Relaxed crystal structures

Cs2NiSb2 (Ibam), relaxed in r2SCAN:
{"group": "Ibam", "cell": {"a": 7.925, "b": 15.144, "c": 6.872}, "sites": [["Cs", "8j", 0.1592, 0.3516, 0], ["Ni", "4a", 0, 0, 0.25], ["Sb", "8j", 0.1498, 0.0861, 0]]}
